Relaxed surfaces of YOCl (R-3m)

Miller indices refer to the conventional cell with roughly a = 3.8 Å, c = 27.8 Å. A slab's termination, or an adsorbate's site, needn't be the most stable one. Unless it was free, the lattice is the bulk crystal's, which may come from another functional.

A (11-20) slab (12 Cl, 12 O and 12 Y atoms), relaxed in r2SCAN+rVV10:
36
Lattice="6.55 0 0 2.1833 9.2848 0 0 0 24.7541" pbc="T T F"
Cl 4.54 1.828 7.214
Cl 4.193 7.456 7.214
Y 6.619 3.306 7.812
O 2.157 3.84 7.758
O 6.576 5.445 7.758
Y 2.114 5.979 7.812
Cl 1.113 1.464 9.532
Y 3.309 3.189 9.476
Y 5.424 6.095 9.476
Cl 7.621 7.821 9.532
O 5.465 3.791 9.596
O 3.268 5.493 9.596
Cl 4.387 1.467 11.41
O 2.191 3.784 11.419
O 6.542 5.501 11.419
Cl 4.347 7.818 11.41
Y 6.565 3.221 11.471
Y 2.169 6.064 11.471
Cl 1.112 1.467 13.344
Y 3.29 3.221 13.284
O 5.466 3.784 13.335
O 3.267 5.501 13.335
Y 5.444 6.064 13.284
Cl 7.622 7.818 13.344
Cl 4.388 1.464 15.223
O 2.19 3.791 15.158
O 6.543 5.493 15.158
Cl 4.346 7.821 15.223
Y 6.584 3.189 15.279
Y 2.149 6.095 15.279
Y 3.344 3.306 16.942
Y 5.39 5.979 16.942
O 5.432 3.84 16.996
O 3.301 5.445 16.996
Cl 1.265 1.828 17.54
Cl 7.468 7.456 17.54

A (11-20) slab (18 Cl, 18 O and 18 Y atoms), relaxed in r2SCAN+rVV10 with the first 18 atoms held:
54
Lattice="6.55 0 0 2.1833 9.2848 0 0 0 30.4266" pbc="T T F"
Cl 1.092 1.488 13.322
Y 3.275 3.217 13.322
O 5.458 3.797 13.322
O 3.275 5.488 13.322
Y 5.458 6.068 13.322
Cl 7.642 7.797 13.322
Cl 4.367 1.488 15.213
Y 6.55 3.217 15.213
O 2.183 3.797 15.213
O 6.55 5.488 15.213
Y 2.183 6.068 15.213
Cl 4.367 7.797 15.213
Cl 1.092 1.488 17.104
Y 3.275 3.217 17.104
O 5.458 3.797 17.104
O 3.275 5.488 17.104
Y 5.458 6.068 17.104
Cl 7.642 7.797 17.104
Cl 4.541 1.819 7.223
Cl 4.193 7.466 7.223
Y 6.616 3.308 7.807
O 2.156 3.838 7.758
O 6.577 5.447 7.758
Y 2.117 5.977 7.807
Cl 1.108 1.465 9.528
Y 3.307 3.188 9.48
Y 5.426 6.097 9.48
Cl 7.626 7.82 9.528
O 5.463 3.794 9.59
O 3.27 5.491 9.59
Cl 4.383 1.476 11.427
O 2.19 3.78 11.426
O 6.543 5.505 11.426
Cl 4.35 7.809 11.427
Y 6.561 3.228 11.456
Y 2.172 6.057 11.456
Cl 4.383 1.476 19
Y 6.561 3.228 18.97
O 2.19 3.78 19
O 6.543 5.505 19
Y 2.172 6.057 18.97
Cl 4.35 7.809 19
O 5.463 3.794 20.837
O 3.27 5.491 20.837
Cl 1.108 1.465 20.898
Y 3.307 3.188 20.946
Y 5.426 6.097 20.946
Cl 7.626 7.82 20.898
Y 6.616 3.308 22.62
Y 2.117 5.977 22.62
O 2.156 3.838 22.668
O 6.577 5.447 22.668
Cl 4.541 1.819 23.204
Cl 4.193 7.466 23.204
